Relaxed structures from a DFT study of the etch step (*O)SiF3 + HCl(g) → *OH + SiClF3(g) (HCl breaking the last Si-O back bond; once the site has reacted with 2 HF) on amorphous SiO2 with 4.1 OH per nm²

They can include metastable forms and reference structures, such as a clean host or a free molecule. Learned potentials proposed many of the starting structures, and made any amorphous part.

A slab (F3H13O59Si29), relaxed in r2SCAN+rVV10 with the first 34 atoms held:
104
Lattice="12.0481 0 0 -0.1842 12.0409 0 0 0 25" pbc="T T F"
H 6.495 8.504 6
H 1.397 2.37 6.221
H 5.891 4.253 6.189
H 11.44 11.547 6.235
O 0.269 11.591 6.618
O 0.771 2.226 6.933
O 8.161 3.645 7.092
H 10.633 4.226 7.212
Si 6.606 3.958 7.436
Si 6.571 8.685 7.449
Si 0.771 0.764 7.654
O 7.192 10.182 7.744
H 2.94 4.14 7.884
Si 9.444 3.98 8.027
O 5.941 2.668 8.148
O 7.549 7.546 8.092
O 5.076 8.57 8.086
O 2.237 0.405 8.21
O 6.488 5.182 8.481
O 9.145 0.083 8.704
O 11.695 0.874 8.784
O 9.067 5.368 8.81
O 3.884 10.753 8.875
O 9.703 2.679 8.951
Si 7.654 6.183 8.968
Si 7.948 10.878 9.001
Si 3.326 0.06 9.347
Si 10.2 1.178 9.301
Si 4.285 9.267 9.312
O 8.806 9.659 9.647
O 2.968 8.441 9.835
O 6.863 11.426 10.101
O 5.329 9.28 10.562
O 2.308 11.819 10.685
Si 2.981 4.285 9.342
O 2.88 5.872 9.53
O 4.454 1.176 9.652
Si 5.345 2.525 9.659
O 4.378 3.772 9.969
O 1.81 3.533 10.172
O 7.315 6.447 10.522
Si 2.897 7.038 10.616
O 6.495 2.606 10.802
O 10.3 1.057 10.905
Si 9.19 9.47 11.213
O 11.671 3.213 11.449
O 1.539 6.984 11.473
O 4.252 6.986 11.514
O 10.664 10.01 11.52
O 8.986 3.169 11.73
Si 1.222 3.28 11.664
O 9.058 7.928 11.694
Si 7.084 11.467 11.717
Si 10.39 2.352 11.888
Si 5.025 8.374 11.896
Si 7.564 2.423 12.003
Si 7.692 7.062 11.958
O 7.917 0.848 12.079
O 8.144 10.319 12.091
Si 1.992 0.25 12.151
O 1.867 1.886 12.243
H 10.814 6.757 12.201
O 0.354 11.679 12.449
O 11.327 5.988 12.486
O 6.465 7.986 12.514
O 1.486 4.588 12.632
Si 0.892 6.117 12.675
O 5.843 11.28 12.739
O 3.985 9.172 12.823
Si 11.314 10.588 12.886
O 7.991 5.951 13.073
O 2.798 11.587 13.229
O 10.652 1.898 13.405
O 7.074 2.796 13.497
O -0.129 9.27 13.602
Si 3.35 10.206 13.893
O 10.241 11.332 13.851
O 1.203 6.973 14.026
H 10.459 5.379 14.06
Si 5.91 11.283 14.398
Si 10.235 0.779 14.493
Si 8.504 6.18 14.613
Si 0.889 8.476 14.573
O 2.216 9.386 14.697
O 9.862 5.34 14.825
H 8.057 8.423 14.844
O 6.166 0.759 14.927
O 8.692 1.047 14.883
Si 7.301 1.915 14.869
O 8.765 7.763 14.881
O 7.128 10.345 14.936
O 4.533 10.615 14.908
H 7.997 10.759 14.993
O 7.358 5.588 15.624
O 11.211 0.826 15.777
H 7.23 3.845 15.971
O 0.214 8.321 16.03
O 7.214 2.884 16.134
H 11.156 1.573 16.375
H 7.23 6.076 16.441
F 10.145 9.804 16.484
Si 11.11 8.709 17.059
F 10.273 7.451 17.467
F 11.75 9.287 18.366

A slab (ClF3H14O59Si29), relaxed in r2SCAN+rVV10 with the first 34 atoms held:
106
Lattice="12.0481 0 0 -0.1842 12.0409 0 0 0 25" pbc="T T F"
H 6.495 8.504 6
H 1.397 2.37 6.221
H 5.891 4.253 6.189
H 11.44 11.547 6.235
O 0.269 11.591 6.618
O 0.771 2.226 6.933
O 8.161 3.645 7.092
H 10.633 4.226 7.212
Si 6.606 3.958 7.436
Si 6.571 8.685 7.449
Si 0.771 0.764 7.654
O 7.192 10.182 7.744
H 2.94 4.14 7.884
Si 9.444 3.98 8.027
O 5.941 2.668 8.148
O 7.549 7.546 8.092
O 5.076 8.57 8.086
O 2.237 0.405 8.21
O 6.488 5.182 8.481
O 9.145 0.083 8.704
O 11.695 0.874 8.784
O 9.067 5.368 8.81
O 3.884 10.753 8.875
O 9.703 2.679 8.951
Si 7.654 6.183 8.968
Si 7.948 10.878 9.001
Si 3.326 0.06 9.347
Si 10.2 1.178 9.301
Si 4.285 9.267 9.312
O 8.806 9.659 9.647
O 2.968 8.441 9.835
O 6.863 11.426 10.101
O 5.329 9.28 10.562
O 2.308 11.819 10.685
Si 2.984 4.288 9.342
O 2.885 5.875 9.531
O 4.455 1.177 9.653
Si 5.346 2.525 9.659
O 4.381 3.773 9.97
O 1.813 3.537 10.174
O 7.31 6.453 10.517
Si 2.886 7.04 10.618
O 6.496 2.607 10.806
O 10.303 1.057 10.905
Si 9.194 9.468 11.213
O 11.672 3.22 11.444
O 1.516 6.97 11.459
O 4.233 6.993 11.528
O 10.669 10.003 11.522
O 8.992 3.168 11.736
Si 1.223 3.282 11.664
O 9.062 7.926 11.686
Si 7.088 11.468 11.715
Si 10.397 2.351 11.887
Si 5.025 8.375 11.9
Si 7.568 2.425 12.002
Si 7.695 7.061 11.953
O 7.92 0.849 12.084
O 8.149 10.322 12.091
Si 1.995 0.249 12.153
O 1.861 1.885 12.241
H 10.807 6.74 12.241
O 6.465 7.979 12.509
O 0.363 11.667 12.456
O 1.488 4.586 12.638
O 11.324 5.988 12.564
Si 0.9 6.117 12.689
O 5.847 11.289 12.738
O 3.998 9.186 12.831
Si 11.323 10.574 12.89
O 8.006 5.926 13.04
O 2.811 11.599 13.229
O 10.671 1.896 13.401
O 7.086 2.795 13.505
O -0.12 9.257 13.606
O 10.244 11.322 13.849
Si 3.362 10.22 13.899
O 1.246 6.981 14.025
H 10.413 5.398 14.07
Si 5.921 11.284 14.395
Si 10.282 0.772 14.498
Si 8.383 6.172 14.622
Si 0.911 8.478 14.58
O 2.225 9.406 14.7
O 9.798 5.348 14.828
O 8.676 7.752 14.827
H 8.037 10.663 14.812
O 6.188 0.768 14.919
O 8.738 1.064 14.898
Si 7.341 1.894 14.851
O 7.134 10.346 14.931
O 4.542 10.637 14.915
H 7.96 8.377 15.004
O 7.271 5.654 15.643
O 11.272 0.818 15.762
H 7.097 4.703 15.753
H 10.098 4.459 16.006
O 0.245 8.31 16.035
O 7.253 2.925 16.098
H 11.235 1.613 16.31
F 10.135 9.709 16.505
H 8.024 2.963 16.686
Cl 10.238 3.631 17.089
Si 11.107 8.609 17.059
F 10.299 7.303 17.356
F 11.698 9.128 18.409

A slab (ClF3H14O59Si29), relaxed in r2SCAN+rVV10 with the first 34 atoms held:
106
Lattice="12.0481 0 0 -0.1842 12.0409 0 0 0 25" pbc="T T F"
H 6.495 8.504 6
H 1.397 2.37 6.221
H 5.891 4.253 6.189
H 11.44 11.547 6.235
O 0.269 11.591 6.618
O 0.771 2.226 6.933
O 8.161 3.645 7.092
H 10.633 4.226 7.212
Si 6.606 3.958 7.436
Si 6.571 8.685 7.449
Si 0.771 0.764 7.654
O 7.192 10.182 7.744
H 2.94 4.14 7.884
Si 9.444 3.98 8.027
O 5.941 2.668 8.148
O 7.549 7.546 8.092
O 5.076 8.57 8.086
O 2.237 0.405 8.21
O 6.488 5.182 8.481
O 9.145 0.083 8.704
O 11.695 0.874 8.784
O 9.067 5.368 8.81
O 3.884 10.753 8.875
O 9.703 2.679 8.951
Si 7.654 6.183 8.968
Si 7.948 10.878 9.001
Si 3.326 0.06 9.347
Si 10.2 1.178 9.301
Si 4.285 9.267 9.312
O 8.806 9.659 9.647
O 2.968 8.441 9.835
O 6.863 11.426 10.101
O 5.329 9.28 10.562
O 2.308 11.819 10.685
Si 2.98 4.283 9.342
O 2.879 5.871 9.529
O 4.454 1.176 9.651
Si 5.345 2.524 9.659
O 4.377 3.772 9.969
O 1.808 3.533 10.173
O 7.316 6.438 10.526
Si 2.901 7.037 10.613
O 6.493 2.607 10.804
O 10.302 1.057 10.905
Si 9.191 9.471 11.213
O 11.668 3.216 11.452
O 1.545 6.986 11.473
O 4.256 6.985 11.511
O 10.666 10.003 11.524
O 8.984 3.171 11.724
Si 1.219 3.277 11.665
O 9.058 7.924 11.686
Si 7.085 11.466 11.718
Si 10.387 2.351 11.889
Si 5.022 8.376 11.896
Si 7.565 2.422 12.002
Si 7.689 7.067 11.956
O 7.917 0.847 12.074
H 10.844 6.77 12.132
O 8.143 10.315 12.09
Si 1.99 0.246 12.152
O 1.863 1.883 12.243
O 0.354 11.672 12.448
O 11.333 6.006 12.471
O 6.464 7.991 12.512
O 1.485 4.587 12.633
Si 0.904 6.118 12.675
O 5.844 11.276 12.741
O 3.98 9.17 12.822
Si 11.313 10.584 12.893
O 7.985 5.971 13.094
O 2.797 11.584 13.23
O 10.639 1.903 13.405
O 7.084 2.794 13.499
O -0.128 9.264 13.606
H 10.505 5.557 13.948
Si 3.348 10.204 13.895
O 10.24 11.328 13.853
O 1.201 6.968 14.03
Si 5.908 11.286 14.399
Si 10.247 0.777 14.502
Si 8.523 6.269 14.608
Si 0.889 8.472 14.58
O 2.217 9.381 14.7
O 9.951 5.502 14.755
O 8.747 7.855 14.835
H 8.034 8.513 14.823
O 6.165 0.762 14.927
O 8.692 1.028 14.877
Si 7.311 1.908 14.869
O 7.134 10.356 14.939
O 4.534 10.613 14.906
H 7.979 10.806 15.059
O 7.478 5.619 15.682
O 11.229 0.843 15.769
H 7.261 3.839 15.974
H 10.665 4.585 15.978
O 0.216 8.311 16.035
O 7.229 2.88 16.132
H 11.3 1.694 16.225
H 7.442 6.043 16.544
F 10.165 9.798 16.535
Cl 11.284 3.901 16.923
Si 11.099 8.655 17.066
F 10.224 7.388 17.364
F 11.718 9.131 18.42

A slab (ClF3H14O59Si29), relaxed in r2SCAN+rVV10 with the first 34 atoms held:
106
Lattice="12.0481 0 0 -0.1842 12.0409 0 0 0 25" pbc="T T F"
H 6.495 8.504 6
H 1.397 2.37 6.221
H 5.891 4.253 6.189
H 11.44 11.547 6.235
O 0.269 11.591 6.618
O 0.771 2.226 6.933
O 8.161 3.645 7.092
H 10.633 4.226 7.212
Si 6.606 3.958 7.436
Si 6.571 8.685 7.449
Si 0.771 0.764 7.654
O 7.192 10.182 7.744
H 2.94 4.14 7.884
Si 9.444 3.98 8.027
O 5.941 2.668 8.148
O 7.549 7.546 8.092
O 5.076 8.57 8.086
O 2.237 0.405 8.21
O 6.488 5.182 8.481
O 9.145 0.083 8.704
O 11.695 0.874 8.784
O 9.067 5.368 8.81
O 3.884 10.753 8.875
O 9.703 2.679 8.951
Si 7.654 6.183 8.968
Si 7.948 10.878 9.001
Si 3.326 0.06 9.347
Si 10.2 1.178 9.301
Si 4.285 9.267 9.312
O 8.806 9.659 9.647
O 2.968 8.441 9.835
O 6.863 11.426 10.101
O 5.329 9.28 10.562
O 2.308 11.819 10.685
Si 2.98 4.283 9.342
O 2.878 5.871 9.529
O 4.454 1.176 9.651
Si 5.345 2.524 9.659
O 4.377 3.772 9.969
O 1.807 3.532 10.172
O 7.315 6.439 10.526
Si 2.9 7.037 10.613
O 6.493 2.607 10.803
O 10.301 1.056 10.905
Si 9.192 9.471 11.213
O 11.669 3.214 11.452
O 1.545 6.986 11.473
O 4.255 6.985 11.511
O 10.665 10.006 11.526
O 8.984 3.171 11.724
Si 1.219 3.277 11.664
O 9.06 7.924 11.685
Si 7.085 11.465 11.718
Si 10.386 2.351 11.889
Si 5.022 8.375 11.896
Si 7.564 2.422 12.002
Si 7.69 7.067 11.955
O 7.915 0.847 12.075
H 10.84 6.767 12.138
O 8.143 10.315 12.09
Si 1.99 0.246 12.152
O 1.864 1.883 12.242
O 0.354 11.673 12.449
O 11.332 6.003 12.473
O 6.464 7.99 12.512
O 1.485 4.588 12.631
Si 0.903 6.118 12.674
O 5.845 11.273 12.742
O 3.98 9.169 12.822
Si 11.312 10.586 12.895
O 7.989 5.971 13.092
O 2.797 11.584 13.229
O 10.638 1.904 13.407
O 7.081 2.795 13.497
O -0.131 9.265 13.609
Si 3.348 10.203 13.895
O 10.241 11.332 13.856
H 10.504 5.544 13.964
O 1.199 6.968 14.029
Si 5.908 11.284 14.401
Si 10.242 0.781 14.505
Si 8.519 6.27 14.608
Si 0.888 8.473 14.58
O 2.216 9.381 14.698
O 9.945 5.501 14.767
O 8.743 7.857 14.835
H 8.033 8.517 14.82
O 6.161 0.761 14.925
O 8.687 1.033 14.879
Si 7.304 1.911 14.869
O 7.133 10.356 14.945
O 4.534 10.611 14.906
H 7.975 10.809 15.073
O 7.469 5.62 15.675
O 11.22 0.845 15.775
H 7.254 3.843 15.975
H 10.528 4.548 16.04
O 0.218 8.311 16.037
O 7.209 2.884 16.13
H 11.239 1.677 16.271
H 7.413 6.053 16.532
F 10.169 9.798 16.541
Cl 10.974 3.838 17.06
Si 11.099 8.651 17.068
F 10.223 7.383 17.357
F 11.716 9.118 18.426

A slab (ClF3H14O59Si29), relaxed in r2SCAN+rVV10 with the first 34 atoms held:
106
Lattice="12.0481 0 0 -0.1842 12.0409 0 0 0 25" pbc="T T F"
H 6.495 8.504 6
H 1.397 2.37 6.221
H 5.891 4.253 6.189
H 11.44 11.547 6.235
O 0.269 11.591 6.618
O 0.771 2.226 6.933
O 8.161 3.645 7.092
H 10.633 4.226 7.212
Si 6.606 3.958 7.436
Si 6.571 8.685 7.449
Si 0.771 0.764 7.654
O 7.192 10.182 7.744
H 2.94 4.14 7.884
Si 9.444 3.98 8.027
O 5.941 2.668 8.148
O 7.549 7.546 8.092
O 5.076 8.57 8.086
O 2.237 0.405 8.21
O 6.488 5.182 8.481
O 9.145 0.083 8.704
O 11.695 0.874 8.784
O 9.067 5.368 8.81
O 3.884 10.753 8.875
O 9.703 2.679 8.951
Si 7.654 6.183 8.968
Si 7.948 10.878 9.001
Si 3.326 0.06 9.347
Si 10.2 1.178 9.301
Si 4.285 9.267 9.312
O 8.806 9.659 9.647
O 2.968 8.441 9.835
O 6.863 11.426 10.101
O 5.329 9.28 10.562
O 2.308 11.819 10.685
Si 2.98 4.282 9.342
O 2.869 5.869 9.535
O 4.453 1.178 9.652
Si 5.345 2.525 9.658
O 4.379 3.774 9.968
O 1.811 3.522 10.169
O 7.315 6.437 10.525
Si 2.898 7.038 10.616
O 6.497 2.608 10.798
O 10.305 1.057 10.904
Si 9.183 9.47 11.218
O 11.67 3.217 11.444
O 1.544 6.994 11.481
O 4.254 6.984 11.511
O 10.654 10.007 11.549
O 8.989 3.171 11.727
Si 1.22 3.275 11.661
O 9.056 7.923 11.684
Si 7.081 11.473 11.715
Si 10.391 2.352 11.887
Si 5.026 8.372 11.894
Si 7.567 2.424 11.998
Si 7.69 7.059 11.959
O 7.924 0.849 12.068
O 8.134 10.317 12.094
Si 1.988 0.244 12.152
O 1.857 1.88 12.242
H 10.834 6.763 12.157
O 11.333 5.999 12.481
O 6.465 7.985 12.51
O 0.354 11.665 12.462
O 1.49 4.587 12.623
Si 0.901 6.114 12.674
O 5.836 11.3 12.734
O 3.991 9.174 12.821
Si 11.311 10.581 12.914
O 7.984 5.954 13.088
O 2.799 11.586 13.228
O 10.657 1.896 13.399
O 7.074 2.797 13.489
O -0.129 9.263 13.632
Si 3.359 10.209 13.89
O 10.254 11.323 13.906
H 10.516 5.569 14.032
O 1.202 6.959 14.035
Si 5.907 11.3 14.394
Si 10.248 0.802 14.512
Si 8.498 6.277 14.608
Si 0.907 8.463 14.58
O 2.229 9.382 14.691
O 9.931 5.534 14.813
O 8.698 7.871 14.799
O 6.16 0.773 14.927
O 8.689 1.041 14.86
Si 7.306 1.92 14.864
H 7.958 8.492 14.875
O 7.132 10.364 14.919
O 4.537 10.623 14.907
H 8.012 10.753 14.86
O 7.433 5.641 15.672
O 11.205 1.034 15.778
H 7.24 3.857 15.944
O 7.22 2.9 16.119
O 0.261 8.305 16.057
H 11.521 0.298 16.308
H 10.368 5.696 16.548
H 7.571 5.928 16.582
F 0.088 10.712 16.99
F 10.082 9.291 17.07
Si 11.638 9.217 17.18
Cl 10.214 6.009 17.808
F 0.009 8.763 18.61

A slab (H14O59Si28), relaxed in r2SCAN+rVV10 with the first 34 atoms held:
101
Lattice="12.0481 0 0 -0.1842 12.0409 0 0 0 25" pbc="T T F"
H 6.495 8.504 6
H 1.397 2.37 6.221
H 5.891 4.253 6.189
H 11.44 11.547 6.235
O 0.269 11.591 6.618
O 0.771 2.226 6.933
O 8.161 3.645 7.092
H 10.633 4.226 7.212
Si 6.606 3.958 7.436
Si 6.571 8.685 7.449
Si 0.771 0.764 7.654
O 7.192 10.182 7.744
H 2.94 4.14 7.884
Si 9.444 3.98 8.027
O 5.941 2.668 8.148
O 7.549 7.546 8.092
O 5.076 8.57 8.086
O 2.237 0.405 8.21
O 6.488 5.182 8.481
O 9.145 0.083 8.704
O 11.695 0.874 8.784
O 9.067 5.368 8.81
O 3.884 10.753 8.875
O 9.703 2.679 8.951
Si 7.654 6.183 8.968
Si 7.948 10.878 9.001
Si 3.326 0.06 9.347
Si 10.2 1.178 9.301
Si 4.285 9.267 9.312
O 8.806 9.659 9.647
O 2.968 8.441 9.835
O 6.863 11.426 10.101
O 5.329 9.28 10.562
O 2.308 11.819 10.685
Si 2.985 4.285 9.341
O 2.895 5.873 9.528
O 4.458 1.173 9.653
Si 5.348 2.523 9.658
O 4.378 3.766 9.973
O 1.805 3.537 10.163
O 7.333 6.445 10.528
Si 2.896 7.037 10.615
O 6.51 2.609 10.788
O 10.29 1.04 10.902
Si 9.183 9.485 11.216
O 11.677 3.186 11.452
O 1.534 6.974 11.461
O 4.246 6.991 11.522
O 10.647 10.044 11.521
O 9.001 3.158 11.747
Si 1.229 3.275 11.657
O 9.062 7.95 11.701
Si 7.068 11.484 11.713
Si 10.397 2.323 11.893
Si 5.033 8.372 11.902
Si 7.564 2.433 12.004
Si 7.716 7.062 11.964
Si 1.981 0.255 12.144
O 7.911 0.855 12.087
O 8.122 10.324 12.103
O 1.895 1.893 12.239
H 10.774 6.739 12.329
O 11.314 5.944 12.444
O 0.318 11.739 12.424
O 6.47 7.959 12.517
O 1.48 4.584 12.624
Si 0.867 6.106 12.653
O 5.812 11.308 12.716
O 4.012 9.173 12.851
Si 11.313 10.621 12.878
O 8.072 5.955 13.065
O 2.751 11.558 13.228
O 10.683 1.86 13.402
O 7.042 2.829 13.48
O -0.07 9.32 13.564
H 10.446 4.57 13.945
Si 3.346 10.204 13.908
O 10.229 11.321 13.871
O 1.165 6.969 14.003
H 7.856 10.234 14.32
Si 5.889 11.316 14.378
Si 10.196 0.776 14.503
Si 8.8 5.874 14.521
O 9.77 4.584 14.632
Si 0.89 8.474 14.555
O 9.536 7.314 14.693
O 2.234 9.36 14.727
O 6.135 0.794 14.904
O 8.674 1.134 14.866
Si 7.264 1.955 14.86
O 7.105 10.391 14.9
O 4.504 10.68 14.918
H 10.229 7.44 15.353
O 7.699 5.581 15.694
O 11.145 0.81 15.813
H 7.069 6.274 15.901
H 7.295 3.851 16.044
O 0.14 8.237 15.98
O 7.109 2.902 16.137
H 11.028 1.542 16.421
H 0.048 8.997 16.56

A slab (H14O59Si28), relaxed in r2SCAN+rVV10 with the first 34 atoms held:
101
Lattice="12.0481 0 0 -0.1842 12.0409 0 0 0 25" pbc="T T F"
H 6.495 8.504 6
H 1.397 2.37 6.221
H 5.891 4.253 6.189
H 11.44 11.547 6.235
O 0.269 11.591 6.618
O 0.771 2.226 6.933
O 8.161 3.645 7.092
H 10.633 4.226 7.212
Si 6.606 3.958 7.436
Si 6.571 8.685 7.449
Si 0.771 0.764 7.654
O 7.192 10.182 7.744
H 2.94 4.14 7.884
Si 9.444 3.98 8.027
O 5.941 2.668 8.148
O 7.549 7.546 8.092
O 5.076 8.57 8.086
O 2.237 0.405 8.21
O 6.488 5.182 8.481
O 9.145 0.083 8.704
O 11.695 0.874 8.784
O 9.067 5.368 8.81
O 3.884 10.753 8.875
O 9.703 2.679 8.951
Si 7.654 6.183 8.968
Si 7.948 10.878 9.001
Si 3.326 0.06 9.347
Si 10.2 1.178 9.301
Si 4.285 9.267 9.312
O 8.806 9.659 9.647
O 2.968 8.441 9.835
O 6.863 11.426 10.101
O 5.329 9.28 10.562
O 2.308 11.819 10.685
Si 2.984 4.284 9.341
O 2.894 5.873 9.52
O 4.457 1.175 9.653
Si 5.347 2.524 9.66
O 4.379 3.769 9.972
O 1.81 3.534 10.169
O 7.324 6.442 10.527
Si 2.892 7.035 10.609
O 6.499 2.611 10.802
O 10.299 1.054 10.904
Si 9.192 9.481 11.215
O 11.673 3.207 11.448
O 1.524 6.965 11.446
O 4.242 6.987 11.518
O 10.663 10.019 11.531
O 8.992 3.168 11.739
Si 1.224 3.275 11.661
O 9.06 7.939 11.694
Si 7.08 11.473 11.714
Si 10.393 2.346 11.89
Si 5.019 8.374 11.896
Si 7.566 2.427 12.004
Si 7.699 7.07 11.959
O 7.917 0.851 12.076
O 8.139 10.325 12.094
Si 1.993 0.244 12.154
O 1.866 1.881 12.24
H 10.822 6.744 12.185
O 11.326 5.983 12.504
O 6.46 7.982 12.512
O 0.359 11.668 12.465
O 1.49 4.581 12.628
Si 0.896 6.111 12.669
O 5.831 11.296 12.727
O 3.99 9.175 12.828
Si 11.329 10.565 12.905
O 8.018 5.983 13.094
O 2.806 11.588 13.229
O 10.661 1.88 13.403
O 7.075 2.799 13.499
O -0.113 9.239 13.596
Si 3.346 10.205 13.9
O 10.254 11.308 13.88
O 1.23 6.964 14.008
H 10.452 5.525 14.107
Si 5.897 11.294 14.384
Si 10.237 0.767 14.495
Si 8.466 6.262 14.649
Si 0.902 8.459 14.6
O 2.22 9.388 14.705
H 7.864 8.495 14.848
H 8.008 10.722 14.816
O 6.157 0.766 14.922
O 8.686 1.031 14.858
Si 7.304 1.91 14.866
O 9.891 5.55 14.902
O 8.583 7.852 14.935
O 7.122 10.352 14.907
O 4.534 10.618 14.91
O 7.399 5.543 15.663
O 11.19 0.835 15.794
H 7.282 3.825 16.012
O 7.24 2.861 16.146
H 6.763 6.102 16.113
O 0.3 8.325 16.087
H 11.575 7.769 16.209
H 11.116 1.584 16.388

A slab (H14O59Si28), relaxed in r2SCAN+rVV10 with the first 34 atoms held:
101
Lattice="12.0481 0 0 -0.1842 12.0409 0 0 0 25" pbc="T T F"
H 6.495 8.504 6
H 1.397 2.37 6.221
H 5.891 4.253 6.189
H 11.44 11.547 6.235
O 0.269 11.591 6.618
O 0.771 2.226 6.933
O 8.161 3.645 7.092
H 10.633 4.226 7.212
Si 6.606 3.958 7.436
Si 6.571 8.685 7.449
Si 0.771 0.764 7.654
O 7.192 10.182 7.744
H 2.94 4.14 7.884
Si 9.444 3.98 8.027
O 5.941 2.668 8.148
O 7.549 7.546 8.092
O 5.076 8.57 8.086
O 2.237 0.405 8.21
O 6.488 5.182 8.481
O 9.145 0.083 8.704
O 11.695 0.874 8.784
O 9.067 5.368 8.81
O 3.884 10.753 8.875
O 9.703 2.679 8.951
Si 7.654 6.183 8.968
Si 7.948 10.878 9.001
Si 3.326 0.06 9.347
Si 10.2 1.178 9.301
Si 4.285 9.267 9.312
O 8.806 9.659 9.647
O 2.968 8.441 9.835
O 6.863 11.426 10.101
O 5.329 9.28 10.562
O 2.308 11.819 10.685
Si 2.989 4.285 9.339
O 2.911 5.875 9.517
O 4.458 1.172 9.653
Si 5.349 2.521 9.658
O 4.379 3.764 9.975
O 1.808 3.543 10.166
O 7.329 6.442 10.528
Si 2.898 7.035 10.608
O 6.511 2.608 10.787
O 10.296 1.045 10.903
Si 9.183 9.483 11.217
O 1.524 6.959 11.435
O 11.675 3.2 11.45
O 4.239 6.993 11.526
O 10.648 10.036 11.533
O 9 3.163 11.745
Si 1.227 3.275 11.657
O 9.061 7.945 11.693
Si 7.071 11.483 11.714
Si 10.397 2.332 11.891
Si 5.032 8.372 11.902
Si 7.566 2.433 12.002
Si 7.714 7.062 11.962
Si 1.983 0.249 12.147
O 7.915 0.856 12.084
O 8.124 10.324 12.101
O 1.88 1.887 12.236
H 10.794 6.75 12.337
O 0.332 11.707 12.446
O 11.329 5.958 12.489
O 6.468 7.957 12.515
O 1.489 4.58 12.629
Si 0.89 6.107 12.654
O 5.819 11.311 12.722
O 4.014 9.177 12.85
Si 11.303 10.61 12.898
O 8.067 5.955 13.065
O 2.77 11.568 13.226
O 10.682 1.87 13.399
O 7.044 2.832 13.477
O -0.115 9.297 13.602
Si 3.352 10.209 13.907
O 10.219 11.332 13.874
H 10.472 4.684 13.95
O 1.234 6.981 13.986
H 7.914 10.316 14.416
Si 5.894 11.317 14.384
Si 10.199 0.789 14.505
Si 8.786 5.921 14.528
Si 0.892 8.476 14.555
O 9.81 4.674 14.654
O 9.454 7.395 14.684
O 2.231 9.369 14.716
O 6.135 0.799 14.905
O 8.674 1.139 14.866
Si 7.263 1.959 14.858
O 7.096 10.384 14.918
O 4.51 10.675 14.922
H 10.13 7.579 15.347
O 7.691 5.595 15.7
O 11.15 0.835 15.81
H 7.036 6.269 15.892
H 7.299 3.861 16.034
O 0.097 8.296 15.964
O 7.111 2.912 16.132
H 11.024 1.559 16.426
H 0.525 7.803 16.666

A slab (H14O59Si28), relaxed in r2SCAN+rVV10 with the first 34 atoms held:
101
Lattice="12.0481 0 0 -0.1842 12.0409 0 0 0 25" pbc="T T F"
H 6.495 8.504 6
H 1.397 2.37 6.221
H 5.891 4.253 6.189
H 11.44 11.547 6.236
O 0.269 11.59 6.618
O 0.771 2.226 6.933
O 8.161 3.645 7.092
H 10.634 4.226 7.212
Si 6.606 3.958 7.436
Si 6.571 8.685 7.449
Si 0.771 0.764 7.654
O 7.192 10.182 7.744
H 2.94 4.14 7.884
Si 9.444 3.98 8.027
O 5.941 2.668 8.148
O 7.549 7.546 8.092
O 5.076 8.57 8.086
O 2.237 0.405 8.21
O 6.488 5.182 8.481
O 9.145 0.083 8.704
O 11.695 0.874 8.784
O 9.067 5.368 8.81
O 3.884 10.753 8.875
O 9.703 2.679 8.951
Si 7.654 6.183 8.968
Si 7.948 10.878 9
Si 3.326 0.06 9.346
Si 10.2 1.178 9.301
Si 4.285 9.267 9.312
O 8.806 9.659 9.647
O 2.968 8.441 9.835
O 6.863 11.426 10.101
O 5.329 9.28 10.562
O 2.308 11.819 10.685
Si 2.984 4.284 9.341
O 2.895 5.873 9.521
O 4.457 1.175 9.653
Si 5.346 2.524 9.659
O 4.378 3.769 9.972
O 1.81 3.534 10.169
O 7.325 6.442 10.527
Si 2.893 7.035 10.61
O 6.499 2.61 10.801
O 10.299 1.054 10.904
Si 9.191 9.481 11.216
O 11.673 3.208 11.448
O 1.524 6.966 11.447
O 4.242 6.987 11.519
O 10.663 10.018 11.532
O 8.992 3.169 11.736
Si 1.224 3.276 11.661
O 9.059 7.939 11.696
Si 7.08 11.474 11.714
Si 10.394 2.346 11.89
Si 5.02 8.374 11.897
Si 7.567 2.427 12.003
Si 7.698 7.069 11.959
O 7.917 0.852 12.076
O 8.139 10.326 12.094
Si 1.993 0.245 12.153
O 1.865 1.881 12.24
H 10.821 6.745 12.185
O 11.325 5.984 12.504
O 6.461 7.982 12.512
O 0.359 11.668 12.465
O 1.49 4.582 12.628
Si 0.895 6.112 12.669
O 5.832 11.298 12.728
O 3.991 9.177 12.829
Si 11.328 10.566 12.905
O 8.018 5.982 13.094
O 2.806 11.59 13.228
O 10.659 1.881 13.403
O 7.076 2.801 13.497
O -0.114 9.241 13.599
Si 3.347 10.207 13.899
O 10.253 11.31 13.879
O 1.227 6.965 14.009
H 10.452 5.53 14.113
Si 5.897 11.297 14.385
Si 10.236 0.768 14.495
Si 8.459 6.261 14.648
Si 0.902 8.46 14.601
O 2.22 9.39 14.703
H 8.008 10.724 14.816
O 6.157 0.769 14.922
O 8.686 1.033 14.861
Si 7.304 1.913 14.864
O 9.886 5.55 14.904
H 7.86 8.487 14.86
O 7.121 10.355 14.909
O 4.533 10.623 14.911
O 8.582 7.848 14.953
O 7.355 5.556 15.635
O 11.19 0.835 15.794
H 7.256 3.835 15.991
O 7.244 2.871 16.139
O 0.303 8.326 16.088
H 11.595 7.747 16.214
H 6.947 6.117 16.297
H 11.105 1.577 16.394
